Relaxed point defects in MgZnSi2As4 (I-4)

Each is one defect in a periodic cell, named by the atoms that it adds and removes. Nearby atoms may have rearranged, and its site needn't be the most stable one. Unless it was free, the lattice is the bulk crystal's, which may come from another functional.

One interstitial As atom (As25Mg6Si12Zn6, charge +2, atomic moments summing to 0.6 μB), relaxed in r2SCAN:
49
Lattice="2.8709 -8.6127 -5.4465 2.8709 8.6127 -5.4465 8.6127 -2.8709 5.4465" pbc="T T T"
Zn 6.808 -2.747 -8.164
As 4.351 1.325 -6.83
As 3.977 -4.606 -6.686
As 7.396 -1.083 -6.682
Si 5.724 -5.753 -5.486
Mg 8.688 -2.891 -5.367
Si 5.716 0.029 -5.439
Si 11.463 -0.016 -5.449
Mg 2.902 8.546 -5.427
As 4.693 4.15 -4.285
As 4.439 -7.133 -4.069
As 7.018 -4.343 -4.12
As 12.605 -4.334 -4.076
As 4.445 -1.395 -4.095
As 7.092 1.343 -4.061
As 10.198 -1.383 -4.006
As 1.855 4.873 -3.396
Si 5.853 -8.513 -2.772
Zn 8.617 -5.702 -2.788
Si 5.751 -2.867 -2.791
Zn 2.818 -0.048 -2.781
Si 11.443 2.848 -2.765
Zn 8.535 5.662 -2.767
Zn 2.862 -5.731 -2.748
Zn 8.609 -0.042 -2.695
Si 5.797 2.761 -2.737
Si 11.428 -2.826 -2.631
As 4.311 -4.182 -1.482
As 4.171 1.581 -1.499
As 7.31 -7.264 -1.427
As 9.92 -4.131 -1.41
As 1.459 -1.611 -1.433
As 7.166 -1.564 -1.418
As 9.979 1.579 -1.421
As 7.139 4.14 -1.429
As 9.865 -10.077 -1.338
Si 2.966 -2.841 -0.132
Mg 5.652 0.019 -0.09
Si 8.496 2.816 -0.071
Mg 5.741 -5.764 -0.049
Si 8.514 -2.872 -0.014
Mg 11.364 -0.027 0
Mg 11.342 -5.621 0.062
As 9.887 -7.241 1.395
As 7.266 -4.29 1.379
As 4.177 -1.48 1.371
As 9.824 -1.526 1.401
As 7.22 1.433 1.377
Si 8.389 -0.187 2.722

One interstitial As atom (As25Mg6Si12Zn6, charge -2, atomic moments summing to 0.5 μB), loosely relaxed in r2SCAN:
49
Lattice="2.8709 -8.6127 -5.4465 2.8709 8.6127 -5.4465 8.6127 -2.8709 5.4465" pbc="T T T"
Zn 5.775 -2.895 -8.222
Si 8.6 -0.072 -8.177
As 4.457 -4.529 -6.917
As 7.112 -1.328 -6.84
As 4.306 1.325 -6.848
Si 5.748 -5.831 -5.478
Si 5.722 0.016 -5.472
Si 5.783 5.68 -5.457
Mg 8.634 -2.88 -5.432
Mg 8.581 2.931 -5.317
As 4.421 -1.461 -4.164
As 4.431 -7.226 -4.088
As 12.788 -4.383 -4.075
As 6.95 -4.323 -4.105
As 10.24 -1.373 -4.078
As 4.452 4.293 -4.074
As 7.007 1.386 -4.031
As 9.927 -6.672 -3.372
Zn 2.875 -5.782 -2.772
Si 5.716 -2.87 -2.781
Si 11.493 -2.884 -2.767
Zn 8.748 0.116 -2.713
Si 5.724 2.837 -2.683
Zn 8.68 5.616 -2.726
Zn 3.137 -0.153 -2.613
Zn 8.108 -5.506 -2.396
As 10.19 1.854 -1.61
As 10.04 -9.915 -1.496
As 4.283 -4.217 -1.431
As 9.924 -4.062 -1.426
As 1.594 -1.616 -1.427
As 7.187 -1.491 -1.428
As 7.22 4.117 -1.36
As 4.402 1.484 -1.263
As 7.047 -7.384 -1.241
Mg 11.51 -5.742 -0.329
Si 8.666 -8.635 -0.075
Si 8.724 -2.69 0.034
Mg 11.351 0.046 -0.041
Si 8.426 2.782 0.221
Mg 5.956 0.154 0.336
As 8.657 0.445 0.289
As 10.091 -7.233 1.179
As 7.464 -4.22 1.295
As 4.227 -1.524 1.408
As 10.157 -1.678 1.627
Si 8.848 -5.72 2.485
Si 8.66 0.041 2.604
Mg 8.602 -2.951 5.325

One interstitial Mg atom (As24Mg7Si12Zn6, charge +2), relaxed in r2SCAN:
49
Lattice="2.8709 -8.6127 -5.4465 2.8709 8.6127 -5.4465 8.6127 -2.8709 5.4465" pbc="T T T"
Zn 5.904 -2.721 -8.047
As 4.52 1.148 -6.992
As 4.32 -4.451 -6.798
As 7.269 -1.272 -6.75
Si 5.769 -5.752 -5.438
Mg 8.649 -2.911 -5.352
Mg 2.849 -2.846 -5.398
Si 5.787 -0.036 -5.416
Si 11.457 0.002 -5.408
As 4.456 -7.129 -4.059
As 12.743 -4.384 -4.109
As 7.048 1.419 -4.062
As 4.369 4.315 -4.134
As 7.018 -4.348 -4.017
As 4.45 -1.384 -4.04
As 10.197 -1.397 -3.996
Zn 2.926 -5.694 -2.765
Si 5.683 2.843 -2.766
Si 5.774 -8.584 -2.73
Zn 8.597 -5.704 -2.676
Si 5.723 -2.867 -2.707
Si 11.482 -2.914 -2.725
Zn 2.895 0.032 -2.733
Zn 8.564 -0.021 -2.718
As 7.138 4.209 -1.484
As 7.241 -7.312 -1.38
As 4.252 -4.161 -1.378
As 10.013 -4.156 -1.368
As 7.203 -1.57 -1.386
As 1.476 -1.541 -1.428
As 4.267 1.572 -1.388
As 9.97 1.593 -1.402
As 9.926 -9.974 -1.336
Mg 11.637 -0.2 -0.328
Si 8.479 2.917 -0.096
Mg 5.759 -5.719 -0.013
Si 2.836 -2.849 -0.038
Si 8.616 -2.836 -0.013
Mg 0.024 -0.01 0.015
Mg 5.716 -0.026 0.007
As 9.897 -7.223 1.421
As 7.332 -4.238 1.387
As 4.129 -1.492 1.391
As 9.92 -1.404 1.401
Mg 10.215 1.426 1.355
As 7.271 1.482 1.419
Si 8.623 -5.712 2.71
Zn 5.725 -2.872 2.662
Si 8.511 -0.069 2.824

One interstitial Mg atom (As24Mg7Si12Zn6, charge +1, atomic moments summing to 0.3 μB), relaxed in r2SCAN:
49
Lattice="2.8709 -8.6127 -5.4465 2.8709 8.6127 -5.4465 8.6127 -2.8709 5.4465" pbc="T T T"
Mg 5.744 -0.027 -10.869
Zn 5.912 -2.726 -8.017
As 4.54 1.144 -6.99
As 4.328 -4.456 -6.798
As 7.29 -1.275 -6.721
Si 5.768 -5.752 -5.436
Mg 2.855 -2.845 -5.413
Si 5.799 -0.029 -5.413
Si 11.437 -0.011 -5.406
Mg 8.663 -2.902 -5.318
As 4.458 -7.142 -4.065
As 12.77 -4.404 -4.052
As 4.367 4.32 -4.13
As 7.016 -4.35 -4.008
As 4.446 -1.376 -4.041
As 10.193 -1.38 -3.953
As 7.04 1.429 -4.044
Zn 2.928 -5.696 -2.791
Si 5.675 2.868 -2.767
Si 5.772 -8.597 -2.728
Zn 8.614 -5.726 -2.705
Si 5.719 -2.861 -2.709
Si 11.492 -2.913 -2.722
Zn 2.868 0.033 -2.744
Zn 8.563 -0.005 -2.717
As 7.126 4.232 -1.469
As 7.242 -7.31 -1.391
As 4.243 -4.162 -1.385
As 10.006 -4.154 -1.373
As 7.201 -1.563 -1.39
As 1.453 -1.55 -1.442
As 4.261 1.576 -1.394
As 9.972 1.584 -1.396
As 9.909 -9.99 -1.324
Mg 11.63 -0.199 -0.359
Si 8.508 2.925 -0.084
Mg 5.754 -5.726 -0.011
Si 2.822 -2.848 -0.047
Si 8.614 -2.833 -0.015
Mg 5.723 -0.008 0.006
As 9.895 -7.223 1.401
As 7.316 -4.23 1.384
As 4.129 -1.487 1.368
As 9.935 -1.395 1.365
Mg 10.249 1.42 1.359
As 7.306 1.474 1.41
Si 8.591 -5.733 2.69
Zn 5.705 -2.865 2.665
Si 8.516 -0.076 2.814

One interstitial Zn atom (As24Mg6Si12Zn7, charge +2), relaxed in r2SCAN:
49
Lattice="2.8709 -8.6127 -5.4465 2.8709 8.6127 -5.4465 8.6127 -2.8709 5.4465" pbc="T T T"
Zn 5.781 -2.839 -8.149
As 4.393 -4.437 -6.844
As 7.155 -1.268 -6.83
As 4.368 1.32 -6.814
Mg 2.885 -2.882 -5.468
Mg 2.905 -8.592 -5.423
Si 5.745 -5.742 -5.441
Mg 8.634 -2.821 -5.44
Si 5.772 0.021 -5.445
Mg 2.981 2.89 -5.367
As 7.043 -4.312 -4.088
As 4.446 -1.379 -4.095
As 4.47 -7.123 -4.035
As 12.827 -4.286 -3.986
As 10.202 -1.365 -4.025
As 7.047 1.415 -4.025
As 4.496 4.402 -4.014
Si 5.682 -2.892 -2.797
Zn 8.638 0.037 -2.776
Si 5.757 -8.606 -2.723
Zn 2.899 -5.75 -2.704
Zn 8.504 -5.681 -2.687
Si 11.497 -2.829 -2.696
Zn 2.992 -0.034 -2.672
Si 5.783 2.911 -2.708
As 9.998 -9.922 -1.355
As 7.243 -7.325 -1.396
As 4.279 -4.158 -1.39
As 10.028 -4.186 -1.415
As 7.191 -1.645 -1.382
As 1.498 -1.546 -1.393
As 4.283 1.62 -1.406
As 7.244 4.207 -1.366
As 10.087 1.663 -1.332
Zn 8.631 -0.003 -0.13
Si 8.625 -8.598 0.017
Mg 5.745 -5.766 -0.022
Si 8.58 -2.988 -0.001
Si 2.904 -2.846 -0.004
Mg 5.663 0.005 0.011
Si 8.672 2.996 0.033
As 9.963 -7.237 1.394
As 7.292 -4.316 1.425
As 4.182 -1.481 1.428
As 9.862 -1.506 1.417
As 7.366 1.508 1.405
Si 8.711 -5.729 2.668
Zn 5.761 -2.863 2.736
Si 8.61 0.001 2.831

One interstitial Si atom (As24Mg6Si13Zn6, charge +4), relaxed in r2SCAN:
49
Lattice="2.8709 -8.6127 -5.4465 2.8709 8.6127 -5.4465 8.6127 -2.8709 5.4465" pbc="T T T"
Zn 5.802 -2.82 -8.136
As 4.397 -4.431 -6.869
As 7.161 -1.255 -6.822
As 4.379 1.333 -6.809
Mg 8.613 2.806 -5.49
Mg 2.912 -8.584 -5.402
Si 5.719 -5.734 -5.442
Mg 8.653 -2.791 -5.45
Si 5.778 0.027 -5.447
Mg 3.049 2.866 -5.301
As 7.026 -4.268 -4.131
As 4.422 -1.36 -4.119
As 4.479 -7.121 -4.028
As 12.842 -4.275 -3.959
As 10.216 -1.353 -4.007
As 7.044 1.405 -4.001
As 4.513 4.429 -3.999
Si 5.632 -2.889 -2.853
Zn 8.652 0.044 -2.798
Si 5.755 -8.613 -2.728
Zn 2.932 -5.757 -2.694
Si 11.509 -2.815 -2.689
Si 5.8 2.934 -2.71
Zn 8.366 -5.6 -2.633
Zn 3.036 -0.055 -2.63
As 10.036 -4.211 -1.452
As 7.259 -7.351 -1.413
As 4.306 -4.137 -1.38
As 1.471 -1.552 -1.396
As 4.266 1.659 -1.426
As 7.253 4.223 -1.367
As 9.986 -9.949 -1.347
As 7.181 -1.65 -1.304
As 10.103 1.644 -1.248
Si 8.627 -0.015 -0.166
Si 8.637 -8.599 0.02
Mg 11.495 -5.765 -0.038
Si 8.559 -3.091 -0.016
Si 2.912 -2.836 -0.01
Mg 5.573 0.027 0.024
Si 8.691 3.063 0.029
As 9.765 -1.491 1.347
As 7.437 1.444 1.313
As 9.996 -7.264 1.391
As 7.266 -4.369 1.439
As 4.178 -1.495 1.441
Si 8.758 -5.75 2.624
Zn 5.768 -2.868 2.721
Si 8.593 -0.01 2.884

One interstitial Si atom (As24Mg6Si13Zn6, charge +2), loosely relaxed in r2SCAN:
49
Lattice="2.8709 -8.6127 -5.4465 2.8709 8.6127 -5.4465 8.6127 -2.8709 5.4465" pbc="T T T"
Mg 5.728 -0.03 -10.867
Zn 5.76 -2.827 -8.173
Zn 5.722 2.859 -8.15
As 7.145 -1.264 -6.853
As 4.353 -4.347 -6.799
As 4.339 1.304 -6.82
Si 5.75 0.021 -5.451
Si 5.699 -5.685 -5.43
Mg 8.564 -2.816 -5.404
Si 11.428 0.044 -5.394
Mg 2.904 2.918 -5.43
Mg 8.568 2.899 -5.419
As 4.428 -7.122 -4.058
As 4.466 -1.379 -4.056
As 12.756 -4.357 -4.03
As 7.038 -4.339 -4.039
As 10.177 -1.392 -4.027
As 7.025 1.406 -4.024
As 4.477 4.422 -4.049
Zn 2.857 -0.047 -2.762
Si 5.692 2.875 -2.757
Si 5.743 -8.533 -2.688
Zn 8.588 -5.728 -2.718
Si 5.73 -2.875 -2.747
Si 11.486 -2.86 -2.712
Zn 8.634 0.042 -2.738
Si 11.503 2.873 -2.659
Zn 8.395 5.513 -2.571
As 4.109 1.673 -1.501
As 7.213 -7.26 -1.354
As 4.27 -4.164 -1.416
As 10.017 -4.182 -1.412
As 7.241 -1.572 -1.431
As 1.501 -1.545 -1.373
As 10.002 1.583 -1.377
As 9.976 -9.882 -1.349
As 7.077 4.061 -1.257
Mg 5.667 0.19 -0.256
Si 2.917 -2.866 -0.028
Si 8.648 -2.867 -0.034
Si 8.616 2.837 0.032
Mg 11.449 -5.708 0.053
As 9.895 -7.202 1.432
As 7.321 -4.245 1.426
As 9.93 -1.465 1.403
As 4.218 -1.411 1.397
As 7.294 1.441 1.424
Si 6.859 -1.472 1.481
Si 8.679 0.043 2.788

One interstitial Si atom (As24Mg6Si13Zn6, charge +3, atomic moments summing to 0.5 μB), relaxed in r2SCAN:
49
Lattice="2.8709 -8.6127 -5.4465 2.8709 8.6127 -5.4465 8.6127 -2.8709 5.4465" pbc="T T T"
Zn 5.788 -2.837 -8.156
Zn 5.763 2.857 -8.146
As 4.408 -4.425 -6.838
As 7.155 -1.278 -6.831
As 4.365 1.303 -6.822
Mg 2.883 -2.885 -5.466
Si 5.775 0.014 -5.454
Mg 2.905 -8.587 -5.412
Si 5.735 -5.743 -5.429
Mg 8.635 -2.826 -5.449
Mg 3.013 2.876 -5.368
As 7.033 -4.298 -4.089
As 4.443 -1.375 -4.096
As 4.466 -7.12 -4.025
As 12.832 -4.303 -3.996
As 10.212 -1.375 -4.038
As 7.041 1.414 -4.032
As 4.493 4.406 -4.017
Si 5.643 -2.913 -2.802
Zn 8.645 0.034 -2.821
Si 5.746 -8.612 -2.723
Si 11.504 -2.84 -2.714
Si 5.786 2.919 -2.721
Zn 8.435 -5.657 -2.641
Zn 3.045 -0.049 -2.622
As 7.23 -7.34 -1.39
As 4.268 -4.165 -1.38
As 10.037 -4.203 -1.442
As 7.225 -1.615 -1.392
As 1.501 -1.529 -1.387
As 4.296 1.643 -1.396
As 10.068 1.626 -1.352
As 7.248 4.216 -1.388
As 9.988 -9.925 -1.34
Si 8.624 0.003 -0.081
Si 8.624 -8.589 0.023
Mg 5.748 -5.762 -0.017
Si 8.589 -3.016 -0.03
Si 2.902 -2.844 -0.007
Mg 5.637 0.007 0.018
Si 8.675 3.012 -0.001
As 9.968 -7.238 1.399
As 7.294 -4.303 1.427
As 4.176 -1.483 1.429
As 9.838 -1.503 1.418
As 7.386 1.501 1.408
Si 8.746 -5.698 2.649
Zn 5.764 -2.846 2.726
Si 8.61 0.004 2.891

One interstitial Si atom (As24Mg6Si13Zn6, charge +1, atomic moments summing to 0.5 μB), loosely relaxed in r2SCAN:
49
Lattice="2.8709 -8.6127 -5.4465 2.8709 8.6127 -5.4465 8.6127 -2.8709 5.4465" pbc="T T T"
Zn 5.752 -2.818 -8.153
Zn 5.73 2.871 -8.137
As 4.331 -4.383 -6.875
As 7.133 -1.231 -6.844
As 4.338 1.32 -6.809
Si 5.678 -5.676 -5.467
Mg 2.886 8.579 -5.454
Mg 2.867 -2.853 -5.439
Mg 8.547 -2.792 -5.396
Si 5.741 0.032 -5.435
Si 11.441 0.041 -5.425
Mg 2.909 2.938 -5.418
Mg 8.617 2.931 -5.37
As 4.382 -7.071 -4.071
As 7.02 -4.345 -4.056
As 4.46 -1.386 -4.055
As 12.786 -4.32 -4.039
As 10.188 -1.376 -4.035
As 7.024 1.423 -4.015
As 4.48 4.432 -4.029
Zn 2.858 -0.047 -2.764
Si 5.683 -8.473 -2.704
Zn 8.604 -5.722 -2.739
Si 5.735 -2.882 -2.743
Si 11.495 -2.846 -2.714
Zn 8.633 0.04 -2.73
Si 11.557 2.823 -2.687
Si 5.674 2.865 -2.734
Zn 8.305 5.517 -2.563
As 4.13 1.628 -1.464
As 9.989 -9.897 -1.365
As 7.21 -7.238 -1.364
As 4.283 -4.164 -1.382
As 10.022 -4.175 -1.422
As 1.518 -1.576 -1.384
As 7.245 -1.582 -1.441
As 10.01 1.591 -1.379
As 7.054 4.058 -1.229
Mg 5.7 0.142 -0.195
Si 8.655 -2.868 -0.029
Si 2.926 -2.846 0
Si 8.64 2.867 0.043
As 9.947 -7.243 1.405
As 9.962 -1.476 1.377
As 4.155 -1.363 1.442
As 7.293 1.476 1.378
As 7.374 -4.238 1.5
Si 6.782 -1.637 1.541
Si 8.616 -0.007 2.693

As in place of one Mg atom (As25Mg5Si12Zn6, charge +3), relaxed in r2SCAN:
48
Lattice="2.8709 -8.6127 -5.4465 2.8709 8.6127 -5.4465 8.6127 -2.8709 5.4465" pbc="T T T"
Zn 5.833 -2.895 -8.141
Si 8.616 -0.1 -8.135
Zn 5.647 2.902 -8.14
As 4.352 -4.435 -6.856
As 7.129 -1.334 -6.78
As 4.363 1.296 -6.831
Si 5.742 -5.758 -5.535
Mg 2.884 2.892 -5.474
Mg 8.551 -2.971 -5.368
Si 5.729 -0.001 -5.433
Si 11.449 -0.019 -5.363
Si 5.744 5.749 -5.366
As 2.871 8.606 -5.44
As 12.836 -4.361 -4.05
As 4.415 -1.396 -4.057
As 7.055 1.399 -4.084
As 4.392 -7.143 -4.047
As 6.923 -4.455 -3.966
As 10.145 -1.425 -4.042
As 4.443 4.335 -4.045
Zn 2.913 0.083 -2.766
Si 5.764 2.859 -2.752
Si 11.401 2.886 -2.767
Zn 8.635 -5.727 -2.719
Si 5.697 -2.847 -2.717
Si 11.492 -2.81 -2.72
Zn 8.572 -0.003 -2.749
Zn 8.6 5.646 -2.745
As 10.019 -9.956 -1.387
As 7.28 -7.369 -1.439
As 10.032 -4.175 -1.43
As 4.185 -4.113 -1.414
As 7.213 -1.573 -1.413
As 1.477 -1.508 -1.399
As 4.305 1.561 -1.402
As 10.007 1.551 -1.44
As 7.196 4.165 -1.383
Mg 5.732 -5.747 -0.077
Si 8.631 -2.856 -0.052
Si 8.639 2.856 -0.092
Mg 11.479 -5.743 -0.017
Mg 5.804 0.037 0.014
As 7.307 -4.251 1.321
As 9.901 -7.186 1.397
As 4.217 -1.465 1.412
As 9.938 -1.482 1.35
As 7.384 1.534 1.433
Si 8.704 -0.008 2.681

As in place of one Mg atom (As25Mg5Si12Zn6, charge +2, atomic moments summing to 0.5 μB), relaxed in r2SCAN:
48
Lattice="2.8709 -8.6127 -5.4465 2.8709 8.6127 -5.4465 8.6127 -2.8709 5.4465" pbc="T T T"
Si 8.611 -0.078 -8.153
Zn 5.666 2.885 -8.155
Zn 5.821 -2.897 -8.139
As 4.354 -4.443 -6.849
As 7.134 -1.322 -6.797
As 4.358 1.295 -6.829
Si 5.738 -5.759 -5.503
Mg 8.578 -2.936 -5.393
Si 5.735 -0.003 -5.435
Si 11.442 0.015 -5.404
Si 5.759 5.72 -5.396
As 4.426 -1.396 -4.054
As 7.049 1.393 -4.064
As 4.403 -7.148 -4.04
As 6.969 -4.416 -4.004
As 12.814 -4.373 -4.022
As 10.166 -1.405 -4.049
As 4.447 4.33 -4.046
Zn 2.907 0.063 -2.756
Si 11.436 2.878 -2.75
Zn 8.597 5.675 -2.751
Zn 8.627 -5.732 -2.723
Si 5.714 -2.864 -2.724
Si 11.488 -2.824 -2.72
Zn 8.587 -0.004 -2.736
Si 5.757 2.858 -2.738
As 9.961 -9.883 -1.427
As 7.232 -7.332 -1.436
As 4.221 -4.156 -1.418
As 10.024 -4.17 -1.421
As 1.53 -1.573 -1.412
As 7.216 -1.58 -1.407
As 4.292 1.564 -1.393
As 10.011 1.561 -1.422
As 7.207 4.168 -1.391
Si 8.634 2.866 -0.065
Mg 5.731 -5.746 -0.039
Mg 11.484 -5.739 -0.016
Si 8.625 -2.865 -0.033
Mg 5.786 0.019 0.009
Mg 11.487 0.009 -0.013
As 9.904 -7.196 1.389
As 7.316 -4.258 1.353
As 4.197 -1.475 1.396
As 9.921 -1.48 1.375
As 7.359 1.518 1.412
Si 8.667 0.007 2.691
As 8.609 -2.884 5.414

As in place of one Zn atom (As25Mg6Si12Zn5, charge +3), relaxed in r2SCAN:
48
Lattice="2.8709 -8.6127 -5.4465 2.8709 8.6127 -5.4465 8.6127 -2.8709 5.4465" pbc="T T T"
Zn 5.741 -2.85 -8.17
As 5.744 2.863 -8.153
Si 8.646 -0.028 -8.09
As 4.354 -4.444 -6.883
As 7.119 -1.289 -6.83
As 4.278 1.299 -6.779
Si 5.746 -5.684 -5.484
Mg 8.604 -2.879 -5.457
Mg 2.943 -2.837 -5.523
Si 11.492 -0.092 -5.482
Si 5.792 0.006 -5.415
Mg 8.661 2.788 -5.381
Si 5.681 5.748 -5.4
As 4.457 -7.188 -4.1
As 12.785 -4.366 -4.056
As 4.425 -1.366 -4.068
As 10.16 -1.385 -4.053
As 7.048 -4.37 -4.049
As 7.017 1.411 -4.005
As 4.43 4.353 -4.013
Zn 8.664 -5.756 -2.761
Si 5.768 -2.85 -2.816
Si 11.456 -2.894 -2.807
Zn 2.879 0.021 -2.728
Zn 8.581 -0.001 -2.718
Si 5.717 2.884 -2.69
Si 11.463 2.886 -2.665
Zn 8.601 5.723 -2.716
As 10.032 -9.931 -1.441
As 7.281 -7.304 -1.386
As 10.017 -4.152 -1.405
As 1.517 -1.576 -1.409
As 7.176 -1.61 -1.383
As 4.241 1.559 -1.378
As 9.977 1.574 -1.402
As 7.213 4.175 -1.397
As 4.318 -4.159 -1.342
Mg 11.424 5.677 -0.058
Si 8.618 -2.878 -0.021
Mg 5.742 0.012 0
Si 8.597 2.878 -0.013
Mg 11.42 0.088 0.068
As 9.926 -7.195 1.347
As 7.345 -4.278 1.388
As 4.16 -1.456 1.392
As 9.913 -1.509 1.389
As 7.33 1.467 1.371
Si 8.629 -0.003 2.682

Mg in place of one As atom (As23Mg7Si12Zn6, charge +1), loosely relaxed in r2SCAN:
48
Lattice="2.8709 -8.6127 -5.4465 2.8709 8.6127 -5.4465 8.6127 -2.8709 5.4465" pbc="T T T"
Zn 5.734 -2.952 -8.292
As 7.16 -1.392 -7.054
As 4.355 1.287 -6.885
As 4.356 -4.397 -6.845
Si 6.027 0.103 -5.701
Mg 2.89 2.85 -5.471
Si 5.724 -5.716 -5.447
Mg 2.897 -2.781 -5.441
Mg 8.526 -2.804 -5.436
Mg 8.127 2.486 -5.182
As 4.455 -7.14 -4.08
As 12.832 -4.355 -4.095
As 10.273 -1.451 -4.127
As 4.609 -1.298 -4.116
As 4.493 4.342 -4.143
As 7.062 -4.368 -4.048
Mg 6.334 0.542 -3.139
Si 5.783 -8.643 -2.797
Zn 2.87 -5.726 -2.755
Si 11.537 -2.915 -2.753
Zn 2.955 0.084 -2.773
Si 5.749 -2.923 -2.746
Si 5.904 3.058 -2.728
Zn 8.537 -5.758 -2.635
Zn 9.089 -0.21 -2.489
As 1.528 -1.511 -1.492
As 10.011 -9.855 -1.44
As 4.278 -4.215 -1.351
As 9.986 -4.137 -1.412
As 7.188 -1.515 -1.434
As 4.33 1.72 -1.442
As 10.03 1.688 -1.389
As 7.092 -7.303 -1.301
As 7.26 4.362 -1.324
Si 2.867 -2.84 -0.076
Si 8.632 -8.568 -0.037
Si 8.595 -2.864 0.001
Mg 5.71 0.089 0.048
Si 8.565 2.95 0.005
As 7.2 -4.338 1.279
As 4.206 -1.487 1.328
As 9.933 -7.18 1.369
As 9.886 -1.452 1.386
As 7.303 1.538 1.423
Si 8.633 -5.675 2.637
Zn 5.804 -2.838 2.669
Si 8.62 0.053 2.717
Mg 8.631 -2.84 5.38

Mg in place of one As atom (As23Mg7Si12Zn6, charge +3), loosely relaxed in r2SCAN:
48
Lattice="2.8709 -8.6127 -5.4465 2.8709 8.6127 -5.4465 8.6127 -2.8709 5.4465" pbc="T T T"
Zn 5.69 -2.882 -8.22
As 7.197 -1.361 -6.974
As 4.416 1.309 -6.913
As 4.391 -4.432 -6.849
Si 5.9 0.018 -5.619
Si 5.714 -5.701 -5.391
Mg 8.585 -2.846 -5.436
Mg 8.414 2.695 -5.335
As 4.449 4.383 -4.171
As 4.461 -7.154 -4.072
As 12.825 -4.355 -4.113
As 10.301 -1.479 -4.133
As 4.546 -1.344 -4.115
As 7.076 -4.363 -4.037
Mg 6.266 0.536 -3.038
Si 5.787 -8.614 -2.763
Zn 2.891 -5.703 -2.794
Zn 2.861 0.036 -2.819
Si 5.744 -2.915 -2.75
Si 11.549 -2.926 -2.727
Zn 8.581 -5.744 -2.647
Si 5.619 3.237 -2.566
Zn 9.057 -0.267 -2.525
As 1.502 -1.522 -1.475
As 10.007 1.648 -1.457
As 4.285 1.653 -1.463
As 10.022 -9.876 -1.427
As 4.265 -4.204 -1.387
As 9.996 -4.136 -1.403
As 7.181 -1.522 -1.436
As 7.317 4.269 -1.416
As 7.165 -7.305 -1.341
Si 2.889 -2.808 -0.088
Mg 11.487 -0.022 -0.083
Si 8.641 -8.587 -0.039
Mg 11.483 -5.707 -0.023
Si 8.627 -2.842 -0.008
Si 8.596 2.87 0.019
Mg 5.728 0.065 0.089
As 7.255 -4.28 1.316
As 4.177 -1.469 1.349
As 9.92 -7.201 1.362
As 9.902 -1.427 1.36
As 7.313 1.52 1.438
Si 8.642 -5.692 2.636
Zn 5.814 -2.779 2.635
Si 8.625 0.029 2.722
Mg 8.632 -2.846 5.385

Mg in place of one As atom (As23Mg7Si12Zn6, charge -1), loosely relaxed in r2SCAN:
48
Lattice="2.8709 -8.6127 -5.4465 2.8709 8.6127 -5.4465 8.6127 -2.8709 5.4465" pbc="T T T"
Zn 5.673 -2.891 -8.253
Zn 5.737 2.903 -8.141
As 7.129 -1.375 -7.005
As 4.299 1.255 -6.915
As 4.346 -4.43 -6.821
Si 5.969 0.173 -5.71
Si 5.729 -5.742 -5.411
Mg 2.917 -2.783 -5.401
Mg 8.536 -2.778 -5.388
Mg 2.885 2.797 -5.435
Mg 8.099 2.178 -4.914
As 12.751 -4.35 -4.08
As 10.218 -1.389 -4.058
As 4.625 -1.304 -4.059
As 4.38 4.402 -4.098
As 4.436 -7.147 -4.039
As 7.044 -4.365 -4.013
Mg 6.316 0.592 -3.185
Zn 8.822 0.24 -2.931
Si 5.777 -8.654 -2.766
Si 11.452 -2.895 -2.771
Si 5.812 3.066 -2.791
Zn 2.947 0.07 -2.728
Zn 8.538 -5.783 -2.625
Si 5.751 -2.933 -2.641
As 1.549 -1.535 -1.453
As 7.287 -1.545 -1.456
As 10.01 -9.896 -1.417
As 9.979 -4.175 -1.377
As 4.321 1.699 -1.413
As 7.087 -7.313 -1.271
As 10.083 1.621 -1.297
As 7.201 4.305 -1.306
As 4.309 -4.297 -1.226
Si 8.624 -8.608 -0.005
Si 2.857 -2.883 -0.028
Si 8.527 -2.927 0.028
Mg 0.015 -0.009 -0.026
Mg 5.756 0.008 0.004
Si 8.578 2.901 -0.013
As 7.179 -4.432 1.335
As 4.206 -1.497 1.347
As 9.932 -7.183 1.398
As 9.863 -1.511 1.406
As 7.295 1.503 1.424
Si 8.616 -5.71 2.723
Zn 5.773 -2.904 2.704
Si 8.613 0.015 2.725

Mg in place of one As atom (As23Mg7Si12Zn6, charge -3), relaxed in r2SCAN:
48
Lattice="2.8709 -8.6127 -5.4465 2.8709 8.6127 -5.4465 8.6127 -2.8709 5.4465" pbc="T T T"
Zn 5.678 -2.891 -8.187
As 7.103 -1.315 -6.956
As 4.273 1.322 -6.978
As 4.318 -4.433 -6.792
Si 5.992 0.353 -5.746
Si 5.712 -5.789 -5.417
Mg 8.502 -2.808 -5.392
Mg 2.925 -2.745 -5.385
Mg 2.902 2.822 -5.408
Si 5.751 5.712 -5.433
Mg 8 2.183 -4.857
As 12.769 -4.364 -4.07
As 10.207 -1.398 -4.082
As 4.661 -1.266 -4.15
As 4.405 -7.133 -3.984
As 7.023 -4.395 -4.008
As 4.394 4.42 -4.039
Mg 6.265 0.499 -3.143
Zn 8.789 0.235 -2.955
Si 5.985 3.053 -2.954
Si 11.444 -2.891 -2.789
Zn 3.008 0.061 -2.785
Si 5.773 -8.643 -2.742
Zn 8.525 -5.802 -2.66
Si 5.618 -3.025 -2.671
Zn 2.877 -5.659 -2.645
As 7.23 -1.619 -1.496
As 4.352 1.744 -1.465
As 10.024 -9.897 -1.401
As 9.978 -4.191 -1.417
As 1.592 -1.523 -1.427
As 10.074 1.615 -1.308
As 7.204 4.291 -1.316
As 7.084 -7.29 -1.245
As 4.322 -4.397 -1.068
Mg 5.74 0.012 -0.052
Si 8.627 -8.592 -0.004
Si 8.527 -2.947 -0.004
Mg 0.04 -0.01 -0.004
Si 8.578 2.899 -0.01
As 7.202 -4.43 1.334
As 9.937 -7.151 1.405
As 4.223 -1.48 1.375
As 9.877 -1.539 1.39
As 7.294 1.48 1.413
Si 8.632 -5.682 2.741
Zn 5.778 -2.914 2.708
Si 8.627 0.002 2.71
